Relaxed structures from a DFT study of these cases:
- interstitial N in NiSi (Pnma)
- a neutral Ni vacancy in NiSi (Pnma)
- N trapped at a vacancy of Ni in NiSi (Pnma)
- a neutral Si vacancy in NiSi (Pnma)
- N trapped at a vacancy of Si in NiSi (Pnma)
- N migration by the interstitial mechanism in NiSi (Pnma)

They can include metastable forms, forms that only their symmetry keeps from distorting, and reference structures, such as a clean host or a free molecule. Many lattices were held, and may come from another functional. Learned potentials proposed many of the starting structures, and made any amorphous part.

A supercell (1 N, 48 Ni and 48 Si atoms), relaxed in r2SCAN:
97
Lattice="0 0 -11.1441 0 -10.0322 -5.572 -10.2128 0 -5.572" pbc="T T T"
Ni -10.138 -9.18 -21.212
Si -9.282 -9.207 -19.026
Si -9.277 -5.857 -19.031
Ni -7.704 -7.52 -18.447
Ni -5.164 -7.523 -17.767
Si -6.778 -9.182 -17.171
Si -6.749 -5.83 -17.197
Si -3.479 -7.519 -16.254
Si -8.575 -4.167 -16.252
Si -8.575 -0.852 -16.253
Si -8.543 -7.518 -16.245
Ni -10.149 -9.161 -15.681
Ni -5.074 -5.858 -15.679
Ni -10.2 -2.509 -15.689
Ni -5.088 -9.173 -15.647
Ni -10.139 -5.871 -15.64
Ni -7.62 -9.209 -14.98
Ni -2.506 -5.858 -15.01
Ni -7.614 -5.837 -14.986
Ni -7.595 -2.506 -14.976
Ni -2.509 -9.153 -14.94
Si -6.04 -7.516 -14.393
Si -0.894 -7.512 -14.373
Si -6.018 -4.209 -14.394
Si -6.017 -0.803 -14.392
Si -9.28 -9.195 -13.457
Si -4.207 -9.187 -13.459
Si -4.202 -5.892 -13.493
Si -9.281 -5.846 -13.454
Si -9.308 -2.511 -13.494
Si -4.44 -2.509 -13.372
N -2.739 -2.501 -13.179
Ni -7.703 -7.532 -12.875
Ni -2.588 -7.535 -12.875
Ni -7.702 -4.164 -12.87
Ni -7.703 -0.854 -12.87
Ni -2.558 -4.447 -12.795
Ni -2.56 -0.558 -12.788
Ni -5.162 -7.521 -12.196
Ni -0.017 -7.525 -12.19
Ni -5.178 -4.266 -12.171
Ni -0.041 -4.193 -12.205
Ni -5.181 -0.752 -12.171
Si -1.655 -2.506 -11.715
Si -6.75 -9.212 -11.624
Si -1.625 -9.193 -11.62
Si -6.78 -5.863 -11.6
Si -6.746 -2.506 -11.592
Si -1.608 -5.941 -11.528
Si -8.545 -7.534 -10.672
Si -3.475 -7.53 -10.682
Si -8.589 -4.173 -10.675
Si -8.589 -0.846 -10.675
Si -3.479 -4.259 -10.644
Si -3.481 -0.758 -10.644
Ni -5.073 -9.189 -10.106
Ni -10.148 -5.888 -10.11
Ni -5.088 -5.881 -10.076
Ni -10.187 -2.509 -10.076
Ni -5.037 -2.51 -10.129
Ni -2.518 -2.505 -9.505
Ni -7.615 -9.211 -9.413
Ni -2.505 -9.189 -9.438
Ni -2.51 -5.891 -9.369
Ni -7.618 -5.839 -9.408
Ni -7.636 -2.506 -9.405
Si -6.042 -7.529 -8.82
Si -0.899 -7.533 -8.801
Si -6.021 -4.165 -8.838
Si -0.914 -4.184 -8.845
Si -6.018 -0.849 -8.837
Si -0.912 -0.83 -8.843
Si -4.204 -9.157 -7.92
Si -4.209 -5.863 -7.887
Si -9.334 -2.509 -7.893
Si -4.169 -2.508 -7.931
Ni -2.592 -7.512 -7.304
Ni -7.7 -4.151 -7.305
Ni -2.593 -4.194 -7.333
Ni -7.699 -0.861 -7.305
Ni -2.592 -0.824 -7.33
Ni -0.017 -7.521 -6.617
Ni -5.14 -4.164 -6.641
Ni -0.041 -4.174 -6.638
Ni -5.137 -0.847 -6.639
Ni -0.042 -0.842 -6.637
Si -1.636 -2.51 -6.083
Si -1.608 -9.1 -5.952
Si -1.626 -5.854 -6.049
Si -6.724 -2.503 -6.013
Si -3.463 -4.2 -5.136
Si -3.459 -0.822 -5.129
Ni -5.025 -2.507 -4.479
Ni -2.462 -2.519 -3.953
Si -0.887 -4.254 -3.265
Si -0.896 -0.759 -3.264
Ni -0.041 -0.824 -1.061

A supercell (1 N, 48 Ni and 48 Si atoms), relaxed in r2SCAN:
97
Lattice="0 0 -11.1441 0 -10.0322 -5.572 -10.2128 0 -5.572" pbc="T T T"
Ni -10.168 -9.17 -21.208
Si -9.291 -5.881 -19.077
Si -9.274 -9.178 -19.048
Ni -7.681 -7.53 -18.462
Ni -5.156 -7.537 -17.773
Si -6.694 -9.231 -17.209
Si -6.738 -5.852 -17.187
Si -1.635 -9.123 -17.098
Si -8.526 -7.505 -16.282
Si -8.606 -4.212 -16.261
Si -8.607 -0.811 -16.259
Si -3.495 -7.524 -16.24
Ni -5.056 -9.195 -15.656
Ni -10.128 -9.1 -15.719
Ni -5.07 -5.794 -15.669
Ni -10.169 -5.889 -15.636
Ni -10.17 -2.511 -15.613
Ni -7.584 -9.16 -15.002
Ni -7.613 -5.852 -14.987
Ni -2.561 -5.833 -15.019
Ni -7.697 -2.511 -15.006
Ni -2.528 -9.189 -14.93
Si -5.995 -7.494 -14.409
Si -0.94 -7.515 -14.382
Si -6.077 -4.154 -14.42
Si -6.077 -0.86 -14.418
Si -3.7 -2.508 -13.574
Si -9.291 -9.173 -13.501
Si -9.278 -5.874 -13.471
Si -4.228 -5.812 -13.466
Si -4.206 -9.193 -13.443
Si -9.312 -2.51 -13.413
Ni -7.679 -7.517 -12.889
Ni -2.617 -7.493 -12.878
Ni -7.693 -4.182 -12.872
Ni -7.693 -0.839 -12.873
Ni -2.587 -4.362 -12.794
Ni -2.588 -0.658 -12.792
Ni -5.086 -4.006 -12.304
Ni -5.086 -1.012 -12.302
Ni -5.156 -7.512 -12.203
Ni -0.025 -7.525 -12.201
Ni -0.045 -4.251 -12.185
Si -6.739 -9.193 -11.614
Si -1.658 -9.158 -11.615
Si -6.695 -5.815 -11.636
Si -6.76 -2.508 -11.61
Si -1.637 -5.925 -11.524
Si -1.67 -2.508 -11.461
Si -8.528 -7.547 -10.707
Si -3.498 -7.526 -10.669
Si -8.558 -4.2 -10.662
Si -3.477 -4.2 -10.656
Si -8.554 -0.816 -10.666
Si -3.48 -0.818 -10.654
Ni -5.071 -9.253 -10.096
Ni -10.125 -5.948 -10.149
Ni -5.056 -5.854 -10.084
Ni -10.149 -2.502 -10.12
Ni -5.063 -2.514 -10.09
Ni -7.611 -9.196 -9.416
Ni -2.564 -9.213 -9.445
Ni -7.581 -5.885 -9.429
Ni -2.53 -5.859 -9.358
Ni -7.615 -2.506 -9.423
Ni -2.519 -2.507 -9.353
Si -5.996 -7.552 -8.834
Si -0.941 -7.534 -8.804
Si -6.02 -4.193 -8.832
Si -0.916 -4.201 -8.789
Si -6.019 -0.822 -8.837
Si -0.916 -0.816 -8.789
Si -4.232 -9.241 -7.891
Si -4.208 -5.857 -7.867
Si -4.23 -2.509 -7.882
Si -9.208 -2.509 -7.847
Ni -2.62 -7.556 -7.305
Ni -7.723 -4.235 -7.341
Ni -7.721 -0.782 -7.34
Ni -2.6 -4.153 -7.236
Ni -2.6 -0.865 -7.236
Ni -0.023 -7.528 -6.627
Ni -0.018 -4.259 -6.609
Ni -5.17 -4.181 -6.641
Ni -5.171 -0.831 -6.643
Ni -0.018 -0.75 -6.61
Si -6.882 -2.508 -6.154
Si -1.43 -2.508 -6.191
Si -1.652 -5.889 -6.044
Si -3.487 -4.108 -5.08
Si -3.49 -0.908 -5.08
Ni -5.372 -2.506 -4.631
N -3.498 -2.509 -4.217
Si -0.921 -4.393 -3.356
Si -0.924 -0.618 -3.346
Ni -1.214 -2.509 -2.42
Ni -0.045 -0.77 -1.038

A supercell (1 N, 48 Ni and 48 Si atoms), relaxed in r2SCAN:
97
Lattice="0 0 -11.1441 0 -10.0322 -5.572 -10.2128 0 -5.572" pbc="T T T"
Ni -10.156 -9.205 -21.211
Si -9.29 -9.191 -19.026
Si -9.311 -5.832 -19.035
Ni -7.708 -7.514 -18.462
Ni -5.155 -7.507 -17.77
Si -6.744 -9.19 -17.207
Si -6.765 -5.857 -17.181
Si -1.616 -9.292 -17.132
Si -3.439 -7.56 -16.282
Si -8.575 -7.53 -16.265
Si -8.575 -4.179 -16.259
Si -8.519 -0.839 -16.216
Ni -10.17 -9.204 -15.696
Ni -5.073 -9.148 -15.657
Ni -5.064 -5.885 -15.675
Ni -10.17 -5.837 -15.67
Ni -10.153 -2.51 -15.632
Ni -7.602 -9.196 -15.007
Ni -7.634 -5.862 -14.991
Ni -2.502 -5.885 -14.996
Ni -7.614 -2.528 -14.982
Ni -2.513 -9.11 -14.884
Si -6.029 -0.836 -14.45
Si -6.029 -7.503 -14.375
Si -0.888 -7.513 -14.379
Si -6.033 -4.214 -14.417
Si -9.277 -9.219 -13.51
Si -9.308 -5.876 -13.459
Si -4.169 -5.827 -13.478
Si -4.249 -2.588 -13.545
Si -4.204 -9.158 -13.416
Si -9.29 -2.52 -13.447
Ni -7.715 -7.525 -12.886
Ni -2.584 -7.475 -12.873
Ni -7.704 -4.192 -12.889
Ni -2.573 -4.101 -12.877
Ni -7.71 -0.838 -12.894
Ni -5.222 -0.842 -12.265
Ni -5.158 -7.467 -12.197
Ni -0.042 -7.507 -12.199
Ni -5.15 -4.185 -12.202
Ni -0.037 -4.12 -12.221
Si -6.739 -9.17 -11.627
Si -1.647 -9.179 -11.643
Si -6.763 -5.843 -11.608
Si -1.625 -5.808 -11.63
Si -6.75 -2.512 -11.631
N -2.422 -0.855 -11.57
Si -1.614 -2.442 -11.545
Si -8.578 -7.531 -10.688
Si -3.463 -7.458 -10.718
Si -8.577 -4.179 -10.689
Si -3.435 -4.152 -10.707
Si -8.566 -0.835 -10.696
Si -3.663 -0.844 -10.334
Ni -5.073 -9.152 -10.134
Ni -10.173 -5.872 -10.101
Ni -5.065 -5.813 -10.101
Ni -5.075 -2.571 -10.082
Ni -10.168 -2.499 -10.124
Ni -2.528 -9.111 -9.504
Ni -7.613 -9.177 -9.411
Ni -7.636 -5.844 -9.418
Ni -2.501 -5.826 -9.423
Ni -7.604 -2.504 -9.434
Ni -2.51 -2.599 -9.301
Si -0.914 -7.531 -8.853
Si -6.035 -7.483 -8.846
Si -6.036 -4.2 -8.798
Si -0.889 -4.196 -8.799
Si -6.012 -0.837 -8.836
Si -0.915 -0.837 -8.807
Si -4.269 -9.107 -7.97
Si -4.163 -5.881 -7.901
Si -9.28 -2.487 -7.938
Si -4.203 -2.554 -7.842
Ni -2.572 -7.624 -7.303
Ni -7.719 -4.179 -7.312
Ni -2.584 -4.232 -7.295
Ni -7.629 -0.836 -7.3
Ni -2.606 -0.836 -7.307
Ni -10.062 -0.835 -6.652
Ni -0.038 -7.583 -6.649
Ni -5.156 -4.234 -6.622
Ni -0.043 -4.202 -6.623
Ni -5.138 -0.839 -6.626
Ni -0.041 -0.833 -6.631
Si -1.629 -5.903 -6.061
Si -6.743 -2.529 -6.051
Si -1.645 -2.521 -6.072
Si -3.459 -4.244 -5.138
Si -3.473 -0.835 -5.069
Ni -5.071 -2.551 -4.561
Ni -2.518 -2.583 -3.926
Si -0.914 -4.173 -3.286
Si -0.904 -0.832 -3.248
Ni -2.897 -0.813 -2.248

A supercell (1 N, 48 Ni and 48 Si atoms), relaxed in r2SCAN:
97
Lattice="0 0 -11.1441 0 -10.0322 -5.572 -10.2128 0 -5.572" pbc="T T T"
Ni -10.166 -9.218 -21.235
Si -9.293 -9.225 -19.051
Si -9.308 -5.863 -19.019
Ni -7.732 -7.541 -18.418
Ni -5.15 -7.516 -17.78
Si -6.725 -9.207 -17.177
Si -6.776 -5.846 -17.186
Si -8.571 -0.843 -16.281
Si -8.585 -7.545 -16.227
Si -3.459 -7.501 -16.237
Si -8.552 -4.154 -16.245
Ni -10.159 -9.227 -15.664
Ni -5.058 -9.196 -15.658
Ni -10.161 -5.849 -15.661
Ni -5.066 -5.833 -15.708
Ni -10.143 -2.504 -15.641
Ni -7.608 -9.219 -14.983
Ni -2.517 -9.184 -14.987
Ni -7.638 -5.84 -14.993
Ni -2.484 -5.826 -14.998
Ni -7.592 -2.463 -14.993
Si -6.04 -7.498 -14.452
Si -0.887 -7.527 -14.415
Si -6.047 -4.199 -14.396
Si -5.904 -0.823 -14.396
Si -9.305 -9.219 -13.474
Si -4.2 -9.164 -13.453
Si -9.308 -5.829 -13.457
Si -4.174 -5.811 -13.539
Si -9.279 -2.474 -13.46
Si -4.203 -2.575 -13.434
Ni -7.735 -7.495 -12.923
Ni -2.574 -7.504 -12.932
Ni -7.71 -4.156 -12.88
Ni -2.573 -4.176 -12.872
Ni -7.634 -0.828 -12.891
Ni -2.551 -0.979 -12.771
Ni -5.175 -7.396 -12.325
Ni -0.041 -7.559 -12.198
Ni -5.159 -4.243 -12.189
Ni -0.019 -4.177 -12.194
Ni -5.128 -0.914 -12.107
Si -6.823 -9.18 -11.724
Si -1.67 -9.198 -11.599
Si -6.806 -5.846 -11.61
Si -1.599 -5.844 -11.633
Si -6.735 -2.532 -11.594
Si -1.609 -2.577 -11.529
Si -3.424 -7.421 -10.811
Si -8.582 -7.531 -10.675
Si -8.599 -4.154 -10.682
Si -3.485 -4.224 -10.668
Si -8.559 -0.845 -10.699
Si -3.453 -0.884 -10.594
Ni -5.226 -8.719 -10.349
Ni -5.089 -5.919 -10.111
Ni -10.169 -5.843 -10.088
Ni -5.063 -2.558 -10.063
Ni -10.181 -2.482 -10.1
Ni -7.615 -9.236 -9.434
Ni -2.46 -9.044 -9.419
Ni -2.493 -5.868 -9.416
Ni -7.662 -5.817 -9.41
Ni -2.516 -2.566 -9.371
Ni -7.614 -2.516 -9.415
N -4.389 -9.857 -9.151
Si -0.871 -7.513 -8.819
Si -6.121 -7.447 -8.78
Si -6.021 -4.219 -8.824
Si -0.899 -4.179 -8.816
Si -6.001 -0.851 -8.831
Si -0.941 -0.843 -8.807
Si -4.183 -5.868 -7.916
Si -9.31 -2.507 -7.91
Si -4.21 -2.518 -7.871
Si -4 -9.246 -7.532
Ni -2.57 -7.494 -7.291
Ni -7.707 -4.166 -7.306
Ni -2.591 -4.182 -7.307
Ni -7.705 -0.871 -7.337
Ni -2.616 -0.829 -7.284
Ni -0.043 -7.534 -6.629
Ni -5.153 -4.212 -6.64
Ni -0.042 -4.144 -6.63
Ni -5.133 -0.809 -6.627
Ni -0.06 -0.821 -6.615
Si -6.715 -2.499 -6.051
Si -1.632 -9.219 -6.042
Si -1.616 -5.831 -6.037
Si -1.657 -2.493 -6.032
Si -3.456 -4.183 -5.135
Si -3.592 -0.81 -4.948
Ni -5.077 -2.579 -4.519
Ni -2.523 -2.529 -3.834
Si -0.898 -4.163 -3.252
Si -0.96 -0.839 -3.247
Ni -0.049 -0.851 -1.05

A supercell (1 N, 48 Ni and 48 Si atoms), relaxed in r2SCAN:
97
Lattice="0 0 -11.1441 0 -10.0322 -5.572 -10.2128 0 -5.572" pbc="T T T"
Ni -10.139 -9.2 -21.221
Si -9.272 -9.228 -19.031
Si -9.322 -5.853 -19.032
Ni -7.718 -7.533 -18.451
Ni -5.158 -7.485 -17.756
Si -6.788 -5.847 -17.191
Si -6.772 -9.143 -17.144
Si -8.579 -4.17 -16.261
Si -8.566 -0.849 -16.284
Si -8.6 -7.536 -16.246
Si -3.474 -7.493 -16.246
Ni -10.178 -9.223 -15.667
Ni -10.162 -5.857 -15.651
Ni -5.079 -5.8 -15.688
Ni -10.171 -2.503 -15.666
Ni -5.073 -9.117 -15.613
Ni -7.628 -9.177 -14.975
Ni -7.658 -5.866 -14.983
Ni -2.491 -5.842 -14.991
Ni -7.602 -2.48 -15.012
Ni -2.501 -9.132 -14.947
Si -6.032 -7.469 -14.38
Si -0.886 -7.512 -14.394
N -4.574 -2.035 -14.381
Si -6.078 -4.258 -14.346
Si -5.879 -0.83 -14.335
Si -9.317 -9.207 -13.468
Si -4.208 -9.158 -13.454
Si -4.176 -5.846 -13.496
Si -9.282 -2.495 -13.488
Si -9.305 -5.84 -13.442
Ni -7.716 -7.54 -12.868
Ni -2.579 -7.513 -12.875
Ni -7.639 -0.851 -12.879
Ni -7.708 -4.162 -12.848
Ni -2.582 -4.22 -12.842
Si -4.07 -2.506 -12.812
Ni -2.568 -0.726 -12.799
Ni -5.151 -7.48 -12.196
Ni -0.038 -7.541 -12.204
Ni -0.053 -4.165 -12.204
Ni -5.171 -4.312 -12.13
Ni -5.16 -0.671 -12.021
Si -6.723 -9.199 -11.62
Si -1.624 -9.195 -11.629
Si -6.803 -5.884 -11.578
Si -1.615 -5.867 -11.588
Si -6.726 -2.499 -11.599
Si -1.635 -2.494 -11.614
Si -8.569 -7.551 -10.652
Si -3.452 -7.531 -10.689
Si -8.58 -4.161 -10.655
Si -8.561 -0.836 -10.681
Si -3.459 -4.239 -10.618
Si -3.448 -0.773 -10.586
Ni -5.064 -9.175 -10.091
Ni -5.073 -5.905 -10.096
Ni -10.173 -5.826 -10.084
Ni -10.193 -2.489 -10.096
Ni -5.045 -2.517 -10.103
Ni -7.591 -9.257 -9.421
Ni -2.518 -9.198 -9.413
Ni -7.643 -5.86 -9.405
Ni -2.478 -5.893 -9.395
Ni -7.599 -2.492 -9.413
Ni -2.513 -2.51 -9.418
Si -6.026 -4.206 -8.868
Si -6.006 -0.815 -8.854
Si -6.047 -7.532 -8.817
Si -0.897 -7.545 -8.821
Si -0.891 -4.175 -8.831
Si -0.904 -0.825 -8.825
Si -4.195 -9.145 -7.869
Si -4.182 -5.898 -7.938
Si -9.312 -2.503 -7.92
Si -4.193 -2.529 -7.892
Ni -2.574 -7.538 -7.297
Ni -7.727 -4.196 -7.348
Ni -2.579 -4.194 -7.348
Ni -7.7 -0.816 -7.339
Ni -2.6 -0.817 -7.347
Ni -5.164 -4.266 -6.727
Ni -5.156 -0.842 -6.655
Ni -0.024 -7.522 -6.618
Ni -0.036 -4.141 -6.623
Ni -0.032 -0.858 -6.623
Si -1.602 -5.856 -6.064
Si -6.788 -2.525 -6.129
Si -1.609 -9.149 -5.977
Si -1.676 -2.492 -6.041
Si -3.414 -4.269 -5.218
Si -3.472 -0.769 -5.189
Ni -5.147 -2.908 -4.728
Ni -2.687 -2.467 -3.87
Si -0.951 -4.136 -3.263
Si -0.95 -0.84 -3.246
Ni -0.048 -0.842 -1.053

A supercell (1 N, 48 Ni and 48 Si atoms), relaxed in r2SCAN:
97
Lattice="0 0 -11.1441 0 -10.0322 -5.572 -10.2128 0 -5.572" pbc="T T T"
Ni -10.19 -9.172 -21.228
Si -9.3 -9.184 -19.054
Si -9.26 -5.939 -19.04
Ni -7.672 -7.547 -18.454
Ni -5.126 -7.514 -17.769
Si -6.702 -9.207 -17.198
Si -6.734 -5.863 -17.172
Si -8.566 -7.526 -16.277
Si -8.613 -0.794 -16.25
Si -3.461 -7.477 -16.224
Si -8.594 -4.231 -16.239
Ni -10.156 -9.171 -15.686
Ni -5.037 -9.186 -15.681
Ni -10.185 -5.879 -15.651
Ni -5.046 -5.762 -15.661
Ni -10.19 -2.508 -15.654
Ni -2.523 -9.203 -14.969
Ni -7.59 -9.149 -14.998
Ni -7.625 -5.889 -14.98
Ni -2.513 -5.735 -15.007
Ni -7.751 -2.509 -15.003
Si -5.977 -7.49 -14.416
Si -0.96 -7.511 -14.396
Si -6.125 -4.185 -14.395
Si -6.129 -0.84 -14.435
Si -9.3 -9.159 -13.5
Si -4.191 -9.21 -13.468
Si -9.307 -5.878 -13.477
Si -4.183 -5.829 -13.468
Si -4.005 -2.493 -13.518
Si -9.328 -2.506 -13.427
Ni -7.676 -7.513 -12.896
Ni -2.606 -7.525 -12.869
Ni -7.718 -4.203 -12.859
Ni -7.712 -0.82 -12.865
Ni -2.539 -0.799 -12.852
Ni -2.549 -4.237 -12.84
Ni -5.114 -4.102 -12.275
Ni -5.109 -0.906 -12.286
Ni -5.134 -7.527 -12.21
Ni -0.049 -7.549 -12.194
Ni -0.026 -4.231 -12.175
Si -6.75 -9.181 -11.607
Si -1.65 -9.204 -11.604
Si -1.642 -5.889 -11.577
Si -6.706 -5.844 -11.627
Si -6.759 -2.506 -11.629
Si -1.616 -2.513 -11.628
Si -8.551 -7.537 -10.718
Si -3.476 -7.538 -10.662
Si -8.537 -4.224 -10.663
Si -3.459 -4.179 -10.689
Si -8.537 -0.804 -10.67
Si -3.463 -0.84 -10.691
Ni -5.081 -9.23 -10.09
Ni -10.137 -5.932 -10.122
Ni -5.043 -5.854 -10.104
Ni -10.005 -2.511 -10.061
Ni -5.062 -2.512 -10.116
Ni -7.629 -9.166 -9.412
Ni -2.517 -9.227 -9.419
Ni -7.58 -5.902 -9.424
Ni -2.524 -5.841 -9.394
Ni -7.594 -2.507 -9.412
Ni -2.513 -2.504 -9.405
Si -6.03 -0.812 -8.86
Si -5.984 -7.538 -8.822
Si -0.939 -7.534 -8.82
Si -6.024 -4.199 -8.848
Si -0.925 -4.181 -8.808
Si -0.931 -0.831 -8.806
Si -4.185 -9.22 -7.898
Si -4.186 -5.837 -7.883
Si -4.231 -2.502 -7.914
Si -9.262 -2.504 -7.843
Ni -2.603 -7.526 -7.302
Ni -7.721 -4.266 -7.34
Ni -7.729 -0.754 -7.343
Ni -2.593 -4.104 -7.243
Ni -2.598 -0.916 -7.216
Ni -5.172 -4.177 -6.665
Ni -5.198 -0.821 -6.666
Ni -0.043 -7.531 -6.631
Ni -0.013 -4.227 -6.62
Ni -0.023 -0.784 -6.622
Si -6.934 -2.508 -6.224
Si -1.631 -5.851 -6.051
Si -1.65 -9.163 -6.013
Si -1.458 -2.521 -6.011
Si -3.507 -4.041 -5.102
Si -3.556 -0.819 -5.103
Ni -5.513 -2.563 -4.652
N -3.736 -2.371 -4.204
Ni -1.997 -2.719 -3.671
Si -0.859 -0.789 -3.263
Si -0.72 -4.35 -3.185
Ni -0.044 -0.794 -1.061

A supercell (1 N, 48 Ni and 48 Si atoms), relaxed in r2SCAN:
97
Lattice="0 0 -11.1441 0 -10.0322 -5.572 -10.2128 0 -5.572" pbc="T T T"
Ni -10.193 -9.175 -21.225
Si -9.303 -9.178 -19.051
Si -9.282 -5.917 -19.057
Ni -7.677 -7.538 -18.46
Ni -5.133 -7.514 -17.772
Si -6.708 -9.201 -17.197
Si -6.743 -5.862 -17.173
Si -8.56 -7.518 -16.283
Si -3.471 -7.496 -16.228
Si -8.607 -4.231 -16.245
Si -8.609 -0.792 -16.243
Ni -5.043 -9.191 -15.677
Ni -10.152 -9.141 -15.688
Ni -10.192 -5.882 -15.652
Ni -5.061 -5.78 -15.659
Ni -10.194 -2.509 -15.653
Ni -2.526 -9.206 -14.966
Ni -7.588 -9.144 -14.995
Ni -7.63 -5.884 -14.979
Ni -2.521 -5.779 -14.999
Ni -7.76 -2.511 -15
Si -5.982 -7.496 -14.408
Si -0.953 -7.513 -14.395
Si -6.133 -4.178 -14.411
Si -6.134 -0.836 -14.412
Si -4.192 -9.214 -13.462
Si -9.287 -9.138 -13.485
Si -9.31 -5.874 -13.476
Si -4.185 -5.832 -13.466
Si -4.021 -2.506 -13.517
Si -9.332 -2.509 -13.423
Ni -7.676 -7.509 -12.887
Ni -2.608 -7.527 -12.871
Ni -7.718 -4.203 -12.858
Ni -7.718 -0.818 -12.86
Ni -2.547 -0.799 -12.85
Ni -2.548 -4.224 -12.85
Ni -5.115 -4.109 -12.279
Ni -5.116 -0.906 -12.279
Ni -5.135 -7.532 -12.202
Ni -0.05 -7.532 -12.198
Ni -0.039 -4.229 -12.191
Si -6.745 -9.183 -11.599
Si -1.645 -9.2 -11.611
Si -1.652 -5.884 -11.581
Si -6.708 -5.844 -11.623
Si -6.761 -2.507 -11.628
Si -1.619 -2.51 -11.624
Si -3.476 -7.552 -10.656
Si -8.561 -7.532 -10.709
Si -8.54 -4.219 -10.662
Si -3.463 -4.177 -10.69
Si -8.538 -0.796 -10.664
Si -3.464 -0.839 -10.691
Ni -5.064 -9.264 -10.086
Ni -10.149 -5.909 -10.118
Ni -5.044 -5.857 -10.104
Ni -9.999 -2.506 -10.059
Ni -5.065 -2.51 -10.114
Ni -2.525 -9.26 -9.425
Ni -7.629 -9.164 -9.408
Ni -7.585 -5.898 -9.422
Ni -2.528 -5.84 -9.394
Ni -7.594 -2.505 -9.41
Ni -2.516 -2.505 -9.402
Si -6.03 -0.812 -8.852
Si -5.984 -7.547 -8.832
Si -0.953 -7.532 -8.817
Si -6.029 -4.2 -8.85
Si -0.931 -4.182 -8.804
Si -0.93 -0.831 -8.804
Si -4.187 -9.219 -7.892
Si -4.192 -5.835 -7.886
Si -4.235 -2.508 -7.911
Si -9.266 -2.508 -7.842
Ni -2.61 -7.522 -7.298
Ni -7.73 -4.265 -7.341
Ni -7.73 -0.749 -7.34
Ni -2.595 -4.097 -7.223
Ni -2.596 -0.92 -7.221
Ni -5.186 -4.183 -6.661
Ni -5.189 -0.827 -6.662
Ni -0.049 -7.519 -6.624
Ni -0.019 -4.226 -6.618
Ni -0.02 -0.782 -6.619
Si -6.938 -2.506 -6.229
Si -1.651 -9.163 -6.012
Si -1.639 -5.846 -6.042
Si -1.456 -2.507 -5.997
Si -3.525 -4.107 -5.098
Si -3.532 -0.899 -5.099
Ni -5.528 -2.509 -4.649
N -3.739 -2.499 -4.217
Ni -1.981 -2.521 -3.631
Si -0.787 -4.298 -3.223
Si -0.801 -0.722 -3.227
Ni -0.041 -0.791 -1.047

A supercell (1 N, 48 Ni and 48 Si atoms), relaxed in r2SCAN:
97
Lattice="0 0 -11.1441 0 -10.0322 -5.572 -10.2128 0 -5.572" pbc="T T T"
Ni -10.157 -9.189 -21.223
Si -9.337 -5.844 -19.067
Si -9.32 -9.167 -19.026
Ni -7.74 -7.442 -18.47
Ni -5.154 -7.619 -17.782
Si -6.712 -5.87 -17.157
Si -6.948 -9.032 -17.1
Si -3.473 -7.563 -16.25
Si -8.613 -7.452 -16.23
Si -8.572 -4.176 -16.239
Si -8.554 -0.842 -16.234
Ni -10.149 -9.136 -15.695
Ni -10.186 -5.824 -15.655
Ni -10.168 -2.517 -15.653
Ni -5.115 -9.15 -15.624
Ni -5.05 -5.857 -15.647
Ni -2.555 -9.294 -15.047
Ni -7.629 -9.172 -14.954
Ni -2.512 -5.87 -14.994
Ni -7.617 -5.823 -14.967
Ni -7.613 -2.521 -14.976
Si -6.027 -7.489 -14.364
Si -0.947 -7.546 -14.414
Si -6.014 -4.175 -14.372
Si -6.122 -0.798 -14.427
Si -9.282 -9.167 -13.454
Si -4.208 -9.193 -13.464
Si -4.183 -5.855 -13.462
Si -9.296 -5.84 -13.466
Si -9.312 -2.522 -13.46
Si -4.09 -2.593 -13.395
Ni -7.7 -7.509 -12.87
Ni -2.607 -7.533 -12.894
Ni -7.712 -4.17 -12.885
Ni -2.556 -4.206 -12.881
Ni -7.801 -0.827 -12.855
N -3.881 -1.252 -12.309
Ni -5.526 -0.407 -12.262
Ni -5.145 -7.511 -12.19
Ni -0.066 -7.489 -12.206
Ni -5.157 -4.202 -12.187
Ni -0.023 -4.2 -12.193
Si -1.546 -2.496 -11.676
Si -6.751 -9.192 -11.624
Si -1.628 -9.184 -11.642
Si -1.649 -5.859 -11.601
Si -6.75 -5.842 -11.605
Si -6.72 -2.495 -11.62
Si -8.576 -7.513 -10.692
Si -3.475 -7.511 -10.688
Si -8.568 -4.196 -10.71
Si -3.442 -4.178 -10.699
Si -8.588 -0.855 -10.642
Si -3.761 -0.912 -10.598
Ni -5.07 -9.2 -10.116
Ni -10.184 -5.866 -10.104
Ni -5.065 -5.826 -10.085
Ni -10.147 -2.563 -10.119
Ni -5.119 -2.691 -9.987
Ni -2.484 -9.166 -9.478
Ni -2.542 -2.466 -9.469
Ni -7.641 -9.161 -9.417
Ni -2.515 -5.864 -9.407
Ni -7.639 -5.845 -9.416
Ni -7.61 -2.55 -9.41
Si -6.031 -0.872 -8.86
Si -6.041 -7.5 -8.848
Si -0.899 -7.511 -8.819
Si -0.942 -4.163 -8.827
Si -0.908 -0.842 -8.831
Si -6.035 -4.267 -8.725
Si -4.16 -9.179 -7.986
Si -4.185 -5.904 -7.862
Si -9.273 -2.546 -7.896
Si -4.189 -2.534 -7.858
Ni -2.583 -7.585 -7.305
Ni -7.707 -4.217 -7.271
Ni -2.607 -4.199 -7.308
Ni -7.684 -0.859 -7.3
Ni -2.6 -0.844 -7.317
Ni -0.039 -7.497 -6.623
Ni -5.138 -4.198 -6.571
Ni -0.061 -4.203 -6.63
Ni -10.168 -0.836 -6.649
Ni -5.144 -0.837 -6.627
Ni -0.049 -0.838 -6.625
Si -1.637 -2.523 -6.054
Si -1.567 -9.191 -6.021
Si -1.663 -5.877 -6.045
Si -6.716 -2.517 -6.011
Si -3.448 -4.181 -5.093
Si -3.446 -0.839 -5.111
Ni -5.046 -2.467 -4.423
Ni -2.485 -2.513 -3.856
Si -0.767 -0.825 -3.392
Si -0.909 -4.186 -3.26
Ni -2.269 -0.692 -1.883
